Relaxed structures from a DFT study of these cases:
- a Ga dangling bond (backed by three N) with Ge in place of the Ga near the interface of Al2SiO5 on GaN(0001)
- a Ga dangling bond (backed by three N) near the interface of Al2SiO5 on GaN(0001)

They can include metastable forms and reference structures, such as a clean host or a free molecule. Learned potentials proposed many of the starting structures, and made any amorphous part.

A periodic cell (Al30Ga74GeH3N75O76Si15, charge +2), relaxed in r2SCAN:
274
Lattice="11.4785 0 0 -0.4415 11.47 0 0.5053 -0.5656 23.5528" pbc="T T T"
N 3.584 0.925 0.035
N 0.991 10.139 0.048
N 0.464 1.666 0.07
N 2.692 3.967 0.09
N 8.069 5.557 0.092
N 10.277 7.849 0.074
N 7.235 8.606 0.068
N 9.378 10.872 0.093
Ga 8.454 0.727 0.498
Ga 5.382 1.493 0.493
Ga 7.567 3.735 0.548
Ga 3.634 7.535 0.535
Ga 10.682 3.009 0.645
Ga 4.503 4.517 0.58
Ga 1.414 5.299 0.628
Ga 9.873 6.007 0.612
Ga 6.69 6.826 0.633
Ga 5.845 9.837 0.566
Ga 2.814 10.557 0.588
Ga 2.241 2.196 0.687
Ga 0.582 8.334 0.657
Ga 8.936 9.082 0.734
Ga -0.333 11.382 0.721
N 8.466 0.692 2.493
N 5.391 1.449 2.484
N 7.592 3.747 2.525
N 3.61 7.565 2.544
N 5.842 9.884 2.543
N 2.288 2.197 2.618
N 10.684 2.986 2.601
N 4.504 4.503 2.56
N 1.421 5.3 2.59
N 9.82 6.045 2.583
N 6.717 6.814 2.6
N 0.555 8.336 2.601
N 2.752 10.622 2.561
N -0.351 11.383 2.649
N 8.942 9.104 2.662
Ga 6.707 0.194 3.163
Ga 3.639 0.93 3.188
Ga 0.525 1.71 3.24
Ga 8.905 2.476 3.166
Ga 5.826 3.233 3.155
Ga 2.745 4.002 3.188
Ga 11.139 4.773 3.21
Ga 8.041 5.529 3.179
Ga 4.937 6.291 3.167
Ga 1.879 7.066 3.23
Ga 10.271 7.819 3.231
Ga 7.148 8.598 3.203
Ga 4.072 9.344 3.17
Ga 1.001 10.118 3.23
Ga 9.345 10.906 3.222
N 6.71 0.192 5.141
N 8.917 2.476 5.136
N 5.825 3.239 5.128
N 4.938 6.297 5.141
N 3.623 0.939 5.159
N 0.533 1.708 5.199
N 2.736 3.998 5.158
N 11.135 4.77 5.171
N 8.042 5.533 5.158
N 1.86 7.071 5.191
N 10.261 7.836 5.204
N 7.149 8.601 5.183
N 4.064 9.357 5.15
N 0.984 10.125 5.195
N 9.358 10.9 5.193
Ga 11.58 -0.074 5.803
Ga 8.467 0.71 5.771
Ga 5.379 1.468 5.769
Ga 2.308 2.22 5.801
Ga 10.681 2.987 5.778
Ga 7.586 3.743 5.758
Ga 4.501 4.516 5.763
Ga 1.426 5.276 5.789
Ga 9.81 6.038 5.771
Ga 6.696 6.799 5.755
Ga 3.636 7.574 5.789
Ga 0.555 8.349 5.82
Ga 8.917 9.107 5.767
Ga 5.814 9.881 5.772
Ga 2.752 10.63 5.809
N 8.479 0.711 7.744
N 5.369 1.474 7.728
N 10.686 2.992 7.742
N 7.588 3.744 7.726
N 4.492 4.522 7.728
N 1.425 5.283 7.747
N 9.82 6.051 7.749
N 6.691 6.805 7.738
N 3.631 7.571 7.747
N 11.57 -0.077 7.794
N 2.299 2.215 7.784
N 0.55 8.366 7.813
N 8.916 9.108 7.8
N 5.81 9.882 7.757
N 2.738 10.624 7.788
Ga 6.697 0.218 8.334
Ga 8.035 5.533 8.307
Ga 10.272 7.821 8.304
Ga 7.11 8.585 8.283
Ga 9.354 10.924 8.313
Ga 3.63 0.934 8.407
Ga 0.522 1.723 8.385
Ga 8.928 2.499 8.369
Ga 5.806 3.26 8.359
Ga 2.745 4.014 8.39
Ga 11.152 4.765 8.361
Ga 4.92 6.284 8.399
Ga 1.885 7.054 8.389
Ga 4.045 9.332 8.42
Ga 0.989 10.155 8.466
N 8.06 5.551 10.239
N 6.699 0.24 10.26
N 8.946 2.493 10.337
N 5.799 3.281 10.312
N 11.15 4.784 10.318
N 1.866 7.063 10.324
N 3.627 0.922 10.385
N 0.486 1.706 10.353
N 2.727 4.021 10.366
N 4.928 6.277 10.366
N 10.22 7.885 10.439
N 7.172 8.592 10.368
N 4.064 9.296 10.377
N 9.301 10.853 10.427
N 0.969 10.185 10.485
Ge 8.883 9.101 10.659
Ga 5.384 1.489 10.943
Ga 2.279 2.221 10.892
Ga 7.579 3.788 10.862
Ga 9.794 6.003 10.897
Ga 6.695 6.728 10.918
Ga 5.782 9.941 10.918
Ga 8.391 0.758 10.98
Ga 10.693 3.019 10.996
Ga 1.423 5.307 10.986
Ga 0.624 8.358 10.979
Ga 11.533 -0.034 11.076
Ga 4.481 4.514 11.066
Ga 3.621 7.528 11.137
Ga 2.814 10.607 11.125
O 5.951 10.405 12.612
O 2.217 2.093 12.746
O 7.573 3.824 12.707
O 9.79 5.686 12.728
O 6.876 6.422 12.691
O 1.035 8.173 12.745
O 8.342 1.067 12.832
O 5.455 1.813 12.8
O 11.088 0.37 12.889
O 11.089 3.156 12.888
O 4.153 4.149 12.924
O 1.177 5.444 12.876
O 3.581 7.035 12.895
O 3.275 10.373 12.877
Al 7.108 2.252 13.426
Al 0.609 1.783 13.537
Al 11.135 4.824 13.525
Al 8.194 5.404 13.543
Al 3.855 2.224 13.609
Al 2.172 6.622 13.817
O 8.175 9.975 13.793
Al 9.504 0.137 13.865
Si 6.472 10.055 14.059
Si 0.558 8.793 14.164
Al 6.356 7.021 14.311
O 10.466 8.832 14.259
Si 2.863 10.761 14.377
Si 4.286 4.737 14.466
O 1.318 10.178 14.455
O 3.448 0.86 14.609
O 8.133 7.012 14.641
O 5.938 8.636 14.572
O 5.588 5.558 14.838
Al 8.857 8.604 14.827
O 8.805 4.449 14.879
O 7.143 2.406 15.086
O 4.098 3.221 15.14
O 2.966 5.496 15.117
O 1.136 7.513 15.065
O 6.596 -0.315 15.162
O 0.778 1.727 15.203
O 11.219 5.225 15.289
O 9.706 0.713 15.437
O 3.589 10.265 15.818
Si 9.79 4.729 16.057
O 8.629 9.354 16.317
Al 0.107 6.74 16.453
Al 5.674 -0.396 16.637
Al 1.121 0.879 16.609
Si 6.722 2.437 16.588
O 5.36 1.503 16.821
Al 3.712 2.393 16.776
O 10.119 3.348 16.884
O 0.806 10.624 16.881
Al 9.524 1.324 17.001
O 1.757 3.521 17.021
Al 2.779 5.036 17.007
O 9.715 6.099 16.968
O 6.638 3.891 17.226
O 2.754 0.995 17.303
O 11.156 8.208 17.292
O 1.47 6.197 17.438
Al 2.694 10.639 17.381
O 7.816 1.602 17.532
O 4.04 3.886 17.748
O 3.899 6.601 17.698
O 6.715 6.78 17.715
O 6.56 10.122 17.74
Al 11.711 3.246 17.769
Si 8.177 9.715 17.78
O 11.334 1.39 17.903
Si 0.41 9.44 17.938
O 9.402 -0.28 18.207
Al 8.433 6.717 18.226
O 2.038 9.054 18.166
O 4.25 10.798 18.191
Si 5.332 6.899 18.521
Al 2.434 7.337 18.461
Al 5.593 4.088 18.605
O 8.5 8.442 18.727
O 11.306 4.118 19.215
Al 5.471 10.062 19.213
O 11.255 10.172 19.195
Al 10.769 0.132 19.266
O 8.806 5.306 19.281
O 4.982 8.307 19.267
Al 7.547 1.715 19.393
O 9.159 2.544 19.485
O 6.204 2.803 19.637
O 5.402 5.59 19.553
Si 9.74 4.095 19.699
O 7.116 0.055 19.948
O 2.066 6.971 20.059
O 10.679 0.889 20.912
O 5.355 10.024 21.081
O 1.74 -0.37 21.304
O 1.408 2.568 21.312
O 10.097 3.821 21.326
O 2.325 4.727 21.309
O 9.382 7.298 21.304
O 8.045 9.842 21.347
O 7.648 1.942 21.357
O 4.605 2.605 21.418
O 6.356 7.494 21.357
O 2.928 9.046 21.372
Al 9.425 2.135 21.541
Si 6.235 2.922 21.519
O 6.694 4.465 21.505
Al 5.672 5.87 21.508
O 0.282 6.029 21.48
Si 2.419 6.355 21.499
O 4.054 6.679 21.508
Al 4.609 8.439 21.535
O 0.225 8.652 21.462
Si 6.763 10.797 21.478
Al 0.452 4.234 21.563
Al 7.929 8.131 21.722
Al 0.827 0.991 21.765
Al 3.045 3.204 21.792
Si 1.516 9.594 21.819
Si 10.868 7.318 21.863
H 4.038 0.361 22.566
H 8.538 5.005 22.623
H 9.89 10.225 22.626
N 7.179 -0.348 23.259
N 9.461 1.932 23.441
N 6.31 2.69 23.428
N 2.314 6.525 23.378
N 11.689 4.174 23.52
N 5.474 5.716 23.54
N 4.629 8.74 23.505

A periodic cell (Al30Ga74GeH3N75O76Si15, charge +4), relaxed in r2SCAN:
274
Lattice="11.4785 0 0 -0.4415 11.47 0 0.5053 -0.5656 23.5528" pbc="T T T"
N 3.612 0.92 0.049
N 7.27 8.579 0.023
N 1.033 10.135 0.04
N 0.489 1.663 0.067
N 2.71 3.954 0.113
N 8.092 5.538 0.067
N 10.321 7.838 0.062
N 9.415 10.863 0.079
N 4.979 6.246 0.347
Ga 8.504 0.727 0.493
Ga 5.415 1.458 0.502
Ga 7.592 3.711 0.544
Ga 3.605 7.584 0.544
Ga 9.904 6.001 0.623
Ga 5.915 9.844 0.572
Ga 2.833 10.577 0.619
Ga 2.255 2.175 0.706
Ga 10.709 3.001 0.653
Ga 4.48 4.418 0.686
Ga 1.443 5.295 0.657
Ga 6.79 6.835 0.657
Ga 0.608 8.341 0.673
Ga 8.973 9.079 0.716
Ga -0.303 11.378 0.718
N 8.497 0.687 2.484
N 5.419 1.433 2.49
N 7.616 3.738 2.522
N 5.881 9.874 2.538
N 2.309 2.185 2.631
N 10.71 2.981 2.601
N 4.519 4.484 2.636
N 1.445 5.291 2.607
N 9.841 6.039 2.58
N 6.747 6.807 2.619
N 3.647 7.559 2.553
N 0.583 8.331 2.606
N 8.968 9.095 2.641
N 2.78 10.611 2.574
N -0.323 11.372 2.642
Ga 6.745 0.188 3.173
Ga 3.665 0.924 3.209
Ga 8.933 2.466 3.174
Ga 5.868 3.204 3.183
Ga 2.739 3.98 3.233
Ga 11.154 4.763 3.224
Ga 8.075 5.506 3.199
Ga 4.968 6.283 3.212
Ga 1.891 7.055 3.247
Ga 10.292 7.813 3.24
Ga 7.186 8.604 3.223
Ga 4.114 9.355 3.187
Ga 1.023 10.114 3.248
Ga 9.373 10.898 3.223
Ga 0.541 1.696 3.253
N 6.73 0.181 5.14
N 8.934 2.467 5.136
N 5.845 3.228 5.14
N 3.642 0.93 5.167
N 0.547 1.699 5.202
N 2.749 3.989 5.181
N 11.15 4.764 5.175
N 8.057 5.526 5.162
N 4.958 6.292 5.16
N 1.882 7.065 5.194
N 10.278 7.83 5.202
N 7.17 8.593 5.184
N 4.086 9.348 5.152
N 1.001 10.119 5.2
N 9.375 10.89 5.187
Ga 11.593 -0.083 5.817
Ga 8.487 0.7 5.781
Ga 5.398 1.452 5.785
Ga 2.319 2.203 5.82
Ga 10.696 2.979 5.79
Ga 7.607 3.732 5.774
Ga 4.518 4.504 5.784
Ga 1.438 5.272 5.807
Ga 9.828 6.034 5.785
Ga 6.718 6.794 5.779
Ga 3.652 7.571 5.812
Ga 0.569 8.345 5.833
Ga 8.939 9.101 5.785
Ga 5.835 9.874 5.789
Ga 2.767 10.622 5.824
N 8.488 0.702 7.747
N 5.382 1.464 7.733
N 10.695 2.985 7.744
N 7.598 3.739 7.729
N 4.501 4.516 7.735
N 6.7 6.801 7.747
N 11.578 -0.086 7.798
N 2.307 2.207 7.788
N 1.433 5.282 7.754
N 9.826 6.047 7.752
N 3.639 7.57 7.757
N 0.557 8.361 7.813
N 8.924 9.101 7.803
N 5.82 9.875 7.762
N 2.748 10.617 7.794
Ga 8.043 5.527 8.319
Ga 10.28 7.816 8.321
Ga 7.119 8.581 8.304
Ga 9.361 10.917 8.327
Ga 6.708 0.21 8.35
Ga 3.639 0.93 8.415
Ga 0.528 1.715 8.393
Ga 8.937 2.49 8.377
Ga 5.816 3.251 8.367
Ga 2.749 4.008 8.396
Ga 11.156 4.758 8.367
Ga 4.927 6.279 8.408
Ga 1.889 7.054 8.404
Ga 4.056 9.33 8.439
Ga 0.996 10.148 8.476
N 8.057 5.546 10.245
N 6.702 0.232 10.274
N 8.944 2.487 10.339
N 5.8 3.273 10.31
N 11.147 4.779 10.316
N 1.863 7.066 10.334
N 3.628 0.923 10.383
N 0.485 1.697 10.356
N 2.723 4.016 10.361
N 4.924 6.276 10.365
N 10.222 7.879 10.444
N 7.17 8.59 10.382
N 4.066 9.298 10.392
N 9.299 10.845 10.427
N 0.969 10.177 10.491
Ge 8.884 9.094 10.666
Ga 5.384 1.484 10.95
Ga 2.277 2.217 10.892
Ga 7.577 3.78 10.866
Ga 9.792 5.996 10.9
Ga 6.69 6.723 10.922
Ga 8.394 0.754 10.992
Ga 10.691 3.013 10.991
Ga 1.421 5.303 10.98
Ga 0.622 8.355 11.001
Ga 5.783 9.941 10.951
Ga 11.528 -0.043 11.077
Ga 4.48 4.509 11.051
Ga 3.622 7.527 11.141
Ga 2.81 10.613 11.123
O 5.924 10.418 12.646
O 2.21 2.075 12.748
O 7.555 3.814 12.707
O 9.772 5.671 12.727
O 6.841 6.403 12.693
O 8.338 1.06 12.842
O 5.447 1.808 12.806
O 0.989 8.176 12.785
O 11.065 0.355 12.884
O 11.083 3.146 12.881
O 4.14 4.147 12.894
O 1.151 5.46 12.857
O 3.549 7.052 12.898
O 3.252 10.442 12.882
Al 7.102 2.247 13.43
Al 0.592 1.764 13.515
Al 11.128 4.815 13.505
Al 8.17 5.405 13.531
Al 3.849 2.232 13.595
Al 2.115 6.663 13.795
O 8.137 9.974 13.834
Al 9.489 0.121 13.878
Si 6.436 10.046 14.093
Si 0.518 8.82 14.203
Al 6.335 7.017 14.312
O 10.432 8.888 14.342
Si 4.242 4.756 14.426
Si 2.83 10.799 14.381
O 1.288 10.212 14.453
O 8.117 7.016 14.624
O 5.896 8.623 14.586
O 3.433 0.9 14.657
O 5.527 5.578 14.842
O 8.713 4.444 14.885
Al 8.814 8.608 14.865
O 7.143 2.324 15.101
O 4.072 3.243 15.115
O 2.893 5.482 15.054
O 1.087 7.53 15.1
O 6.561 -0.35 15.226
O 0.705 1.652 15.185
O 11.174 5.197 15.271
O 9.673 0.653 15.475
O 3.535 10.267 15.816
Si 9.74 4.698 16.024
O 8.513 9.282 16.385
Al 11.532 6.714 16.462
Al 5.576 -0.365 16.646
Al 1.006 0.78 16.587
Si 6.665 2.401 16.581
Al 3.566 2.347 16.686
O 5.283 1.496 16.829
O 10.062 3.303 16.829
O 1.71 3.458 16.873
Al 2.697 4.99 16.89
O 9.685 6.064 16.947
O 0.706 10.533 16.88
Al 9.454 1.311 17.019
O 6.546 3.871 17.179
O 2.647 0.934 17.276
O 1.433 6.147 17.424
O 11.083 8.128 17.396
Al 2.596 10.597 17.36
O 3.863 6.567 17.473
O 6.737 6.805 17.518
O 7.758 1.643 17.6
Al 11.675 3.21 17.668
O 3.91 3.833 17.716
Si 8.128 9.711 17.849
O 11.283 1.369 17.891
O 6.525 10.188 17.882
Si 0.343 9.384 17.987
O 9.377 -0.299 18.216
Al 8.429 6.729 18.163
Si 5.306 6.883 18.209
O 1.986 9.007 18.167
O 4.152 10.76 18.185
Al 2.445 7.293 18.385
Al 5.46 4.017 18.502
O 8.423 8.417 18.796
O 11.314 4.191 19.056
O 4.895 8.18 19.093
Al 5.303 9.876 19.125
O 11.219 10.165 19.234
Al 10.733 0.133 19.278
O 8.776 5.34 19.289
O 5.381 5.606 19.308
Al 7.567 1.933 19.458
O 9.22 2.612 19.471
Si 9.802 4.166 19.647
O 6.152 2.96 19.71
O 2.244 6.936 20.02
O 7.453 0.377 20.265
O 10.69 0.933 20.911
O 5.487 10.018 20.927
Al 5.586 6.038 20.999
O 1.753 -0.355 21.301
O 1.434 2.582 21.33
O 10.22 3.9 21.271
O 2.435 4.709 21.331
O 9.474 7.231 21.294
O 6.393 7.534 21.272
O 3.002 9.127 21.347
O 7.714 2.513 21.417
O 0.314 8.634 21.439
O 8.137 9.794 21.358
Al 9.466 2.23 21.519
O 4.594 2.4 21.474
O 0.469 6.062 21.492
Si 2.417 6.339 21.503
Si 6.887 10.787 21.463
Si 6.134 2.994 21.606
Al 0.534 4.23 21.606
O 4.095 6.728 21.604
Al 4.639 8.523 21.627
Al 8.009 8.089 21.657
Al 0.832 1.001 21.756
Al 3.088 3.157 21.811
O 6.116 4.629 21.773
Si 1.567 9.621 21.811
Si 10.956 7.315 21.862
H 4.068 0.379 22.581
H 8.603 5.013 22.599
H 9.916 10.225 22.611
N 7.225 -0.366 23.247
N 9.493 1.937 23.425
N 2.346 6.525 23.403
N 6.303 2.685 23.491
N 11.723 4.177 23.532
N 4.678 8.766 23.527

A periodic cell (Al30Ga74GeH3N75O76Si15, charge +1, net moment 1 μB), relaxed in r2SCAN:
274
Lattice="11.4785 0 0 -0.4415 11.47 0 0.5053 -0.5656 23.5528" pbc="T T T"
N 3.586 0.925 0.032
N 0.994 10.138 0.041
N 0.468 1.666 0.064
N 2.696 3.966 0.088
N 8.073 5.556 0.082
N 10.281 7.848 0.065
N 7.237 8.607 0.053
N 9.381 10.873 0.082
Ga 8.458 0.727 0.496
Ga 5.385 1.494 0.493
Ga 7.571 3.735 0.547
Ga 3.637 7.535 0.537
Ga 10.685 3.007 0.647
Ga 4.507 4.518 0.58
Ga 1.418 5.299 0.631
Ga 9.875 6.008 0.611
Ga 6.694 6.827 0.627
Ga 5.847 9.836 0.563
Ga 2.816 10.556 0.59
Ga 2.244 2.195 0.688
Ga 0.585 8.333 0.654
Ga 8.937 9.083 0.726
Ga -0.331 11.381 0.718
N 8.469 0.692 2.484
N 5.395 1.448 2.48
N 7.596 3.746 2.52
N 3.614 7.564 2.539
N 5.845 9.884 2.533
N 2.292 2.196 2.616
N 10.688 2.984 2.597
N 4.508 4.502 2.555
N 1.425 5.299 2.587
N 9.823 6.043 2.575
N 6.721 6.813 2.589
N 0.56 8.336 2.592
N 8.946 9.103 2.647
N 2.755 10.62 2.557
N -0.346 11.381 2.64
Ga 6.712 0.191 3.165
Ga 3.643 0.928 3.191
Ga 0.527 1.706 3.245
Ga 8.908 2.473 3.169
Ga 5.831 3.232 3.158
Ga 2.749 4.001 3.191
Ga 11.14 4.772 3.213
Ga 8.045 5.53 3.182
Ga 4.944 6.291 3.17
Ga 1.882 7.066 3.232
Ga 10.274 7.818 3.229
Ga 7.153 8.597 3.202
Ga 4.078 9.343 3.174
Ga 1.003 10.117 3.234
Ga 9.349 10.903 3.22
N 6.716 0.187 5.136
N 8.921 2.471 5.133
N 5.831 3.236 5.124
N 4.945 6.296 5.137
N 4.07 9.356 5.147
N 3.628 0.936 5.156
N 0.536 1.703 5.197
N 2.74 3.995 5.155
N 11.139 4.768 5.167
N 8.046 5.533 5.151
N 1.864 7.07 5.186
N 10.266 7.834 5.186
N 7.154 8.599 5.165
N 0.986 10.123 5.191
N 9.363 10.898 5.176
Ga 11.575 -0.081 5.818
Ga 8.478 0.7 5.782
Ga 5.387 1.462 5.771
Ga 2.31 2.216 5.805
Ga 10.684 2.985 5.781
Ga 7.593 3.742 5.76
Ga 4.507 4.515 5.766
Ga 1.43 5.276 5.791
Ga 9.815 6.044 5.779
Ga 6.704 6.806 5.765
Ga 3.64 7.573 5.791
Ga 0.551 8.346 5.829
Ga 8.923 9.105 5.777
Ga 5.826 9.873 5.783
Ga 2.755 10.625 5.813
N 8.491 0.698 7.743
N 5.376 1.469 7.725
N 10.691 2.989 7.739
N 7.595 3.741 7.722
N 4.499 4.52 7.725
N 1.43 5.281 7.744
N 9.826 6.057 7.742
N 6.701 6.811 7.734
N 3.636 7.569 7.743
N 11.565 -0.086 7.795
N 2.302 2.211 7.781
N 0.549 8.362 7.805
N 8.925 9.104 7.751
N 5.824 9.873 7.754
N 2.744 10.62 7.785
Ga 6.708 0.208 8.336
Ga 8.044 5.537 8.306
Ga 7.154 8.591 8.337
Ga 3.635 0.929 8.406
Ga 0.52 1.711 8.385
Ga 8.933 2.486 8.367
Ga 5.814 3.256 8.357
Ga 2.749 4.012 8.388
Ga 11.151 4.768 8.356
Ga 4.934 6.287 8.396
Ga 1.884 7.059 8.387
Ga 10.255 7.841 8.359
Ga 4.061 9.33 8.419
Ga 9.347 10.883 8.377
Ga 0.989 10.148 8.466
N 8.066 5.55 10.236
N 6.705 0.235 10.262
N 8.947 2.493 10.333
N 5.805 3.274 10.308
N 11.157 4.776 10.313
N 1.878 7.061 10.322
N 7.19 8.591 10.337
N 3.632 0.919 10.381
N 0.491 1.702 10.353
N 2.734 4.015 10.361
N 4.935 6.273 10.36
N 10.239 7.871 10.38
N 4.07 9.297 10.375
N 9.3 10.842 10.399
N 0.974 10.179 10.486
Ga 5.393 1.478 10.937
Ga 2.282 2.214 10.885
Ga 7.587 3.792 10.852
Ga 9.81 6.026 10.873
Ga 6.709 6.76 10.896
Ga 5.818 9.912 10.899
Ga 8.418 0.736 10.962
Ga 10.694 3.017 10.982
Ga 1.429 5.305 10.97
Ga 0.599 8.342 10.959
Ge 8.893 9.077 11.039
Ga 11.504 -0.048 11.053
Ga 4.491 4.514 11.051
Ga 3.63 7.528 11.123
Ga 2.815 10.599 11.117
O 5.967 10.371 12.605
O 2.221 2.094 12.744
O 7.569 3.827 12.7
O 9.79 5.686 12.714
O 6.861 6.421 12.678
O 1.015 8.176 12.744
O 8.341 1.071 12.826
O 5.452 1.813 12.796
O 11.082 0.372 12.888
O 11.09 3.159 12.883
O 4.155 4.156 12.915
O 1.182 5.45 12.867
O 3.579 7.053 12.891
O 3.283 10.401 12.877
Al 7.107 2.255 13.413
Al 0.608 1.78 13.52
Al 11.137 4.83 13.503
Al 8.189 5.415 13.519
Al 3.857 2.232 13.601
Al 2.162 6.644 13.799
Al 9.501 0.154 13.866
O 8.154 10.016 13.878
Si 6.455 10.061 14.071
Si 0.551 8.806 14.162
Al 6.351 7.032 14.291
O 10.466 8.855 14.311
O 1.318 10.192 14.446
Si 2.861 10.778 14.374
Si 4.281 4.751 14.451
O 3.447 0.877 14.623
O 8.129 7.028 14.624
O 5.932 8.641 14.6
O 5.577 5.575 14.835
Al 8.846 8.617 14.838
O 8.771 4.466 14.877
O 7.126 2.403 15.079
O 4.09 3.237 15.133
O 2.959 5.509 15.105
O 1.134 7.527 15.068
O 6.544 -0.3 15.158
O 0.772 1.723 15.191
O 11.203 5.233 15.274
O 9.705 0.721 15.445
O 3.569 10.272 15.824
Si 9.772 4.739 16.04
Al 0.101 6.743 16.442
O 8.642 9.316 16.36
Al 5.644 -0.383 16.637
Al 1.093 0.85 16.586
Si 6.696 2.439 16.577
O 5.331 1.513 16.823
Al 3.666 2.4 16.76
O 10.109 3.352 16.859
O 0.784 10.601 16.875
Al 9.505 1.34 16.999
O 1.767 3.517 16.984
Al 2.781 5.044 16.982
O 9.704 6.103 16.96
O 6.622 3.893 17.219
O 2.721 0.987 17.298
O 11.153 8.182 17.335
O 1.467 6.191 17.426
Al 2.676 10.638 17.383
O 7.793 1.605 17.524
Al 11.712 3.243 17.723
O 4.024 3.889 17.745
O 3.896 6.608 17.69
O 6.714 6.782 17.719
O 6.548 10.127 17.743
Si 8.164 9.713 17.801
O 11.322 1.389 17.885
Si 0.398 9.431 17.95
O 9.383 -0.274 18.22
Al 8.432 6.723 18.226
O 2.03 9.055 18.177
O 4.232 10.802 18.196
Si 5.327 6.901 18.517
Al 2.425 7.332 18.453
Al 5.578 4.086 18.597
O 8.476 8.444 18.764
O 11.308 4.113 19.171
Al 5.459 10.064 19.211
O 11.246 10.183 19.198
Al 10.761 0.144 19.257
O 8.813 5.306 19.276
O 4.976 8.308 19.265
Al 7.543 1.72 19.385
O 9.162 2.542 19.46
O 5.393 5.589 19.548
O 6.201 2.809 19.634
Si 9.752 4.09 19.674
O 7.103 0.067 19.951
O 2.066 6.964 20.053
O 10.682 0.895 20.906
O 5.352 10.024 21.078
O 1.742 -0.372 21.298
O 7.657 1.957 21.346
O 1.413 2.568 21.309
O 10.115 3.815 21.301
O 2.328 4.726 21.309
O 9.385 7.3 21.297
O 6.356 7.495 21.347
O 8.042 9.847 21.338
O 4.608 2.606 21.415
O 2.928 9.043 21.362
Al 9.432 2.138 21.536
Si 6.239 2.926 21.514
O 6.696 4.47 21.499
Al 5.672 5.872 21.504
O 0.279 6.024 21.472
Si 2.422 6.354 21.495
O 4.055 6.68 21.502
Al 4.609 8.439 21.531
O 0.23 8.649 21.453
Si 6.759 10.799 21.474
Al 0.458 4.233 21.572
Al 7.93 8.134 21.708
Al 0.83 0.99 21.76
Al 3.049 3.204 21.792
Si 1.518 9.592 21.814
Si 10.871 7.316 21.858
H 4.041 0.36 22.563
H 8.541 5.003 22.614
H 9.893 10.228 22.615
N 7.18 -0.344 23.252
N 9.465 1.934 23.434
N 6.314 2.691 23.421
N 2.315 6.524 23.372
N 11.692 4.172 23.517
N 5.475 5.717 23.532
N 4.63 8.739 23.498
